Relaxed crystal structures

LuInO3 (Pba2), no spin, relaxed in HSE06:
{"group": "Pba2", "cell": {"a": 10.28, "b": 10.281, "c": 10.254}, "sites": [["Lu", "4c", -0.0036, 0.75, -0.0003], ["Lu", "4c", 0.2514, 0.032, 0], ["Lu", "4c", 0.2807, 0.7477, 0.2559], ["Lu", "2a", 0, 0, 0.2902], ["Lu", "2b", 0, 0.5, 0.223], ["In", "4c", 0.5037, 0.2498, 0.5065], ["In", "4c", 0.7494, 0.5347, 0.5069], ["In", "4c", 0.714, 0.7521, 0.7496], ["In", "2a", 0, 0, 0.7827], ["In", "2b", 0, 0.5, 0.7167], ["O", "4c", 0.0944, 0.8885, 0.6345], ["O", "4c", 0.9012, 0.6099, 0.3768], ["O", "4c", 0.599, 0.3931, 0.1332], ["O", "4c", 0.406, 0.1075, 0.868], ["O", "4c", 0.6278, 0.8471, 0.1426], ["O", "4c", 0.3663, 0.6523, 0.8552], ["O", "4c", 0.1346, 0.3463, 0.6444], ["O", "4c", 0.873, 0.1558, 0.3675], ["O", "4c", 0.144, 0.3792, 0.1024], ["O", "4c", 0.8598, 0.1204, 0.9022], ["O", "4c", 0.637, 0.8829, 0.5984], ["O", "4c", 0.3561, 0.617, 0.4111]]}

SmInS3 (Pmc21), relaxed in HSE06:
{"group": "Pmc2_1", "cell": {"a": 4.013, "b": 8.346, "c": 6.936}, "sites": [["Sm", "2a", 0, 0.1121, 0], ["In", "2b", 0.5, 0.3469, 0.4355], ["S", "2a", 0, 0.2459, 0.6083], ["S", "2b", 0.5, 0.0366, 0.2798], ["S", "2b", 0.5, 0.3673, 0.0696]]}

SmInS3 (Pnma), relaxed in HSE06:
{"group": "Pnma", "cell": {"a": 7.885, "b": 3.948, "c": 13.452}, "sites": [["Sm", "4c", 0.4014, 0.25, 0.8293], ["In", "4c", 0.1638, 0.25, 0.0577], ["S", "4c", 0.3243, 0.25, 0.2167], ["S", "4c", 0.1478, 0.25, 0.4849], ["S", "4c", 0.0232, 0.25, 0.8812]]}
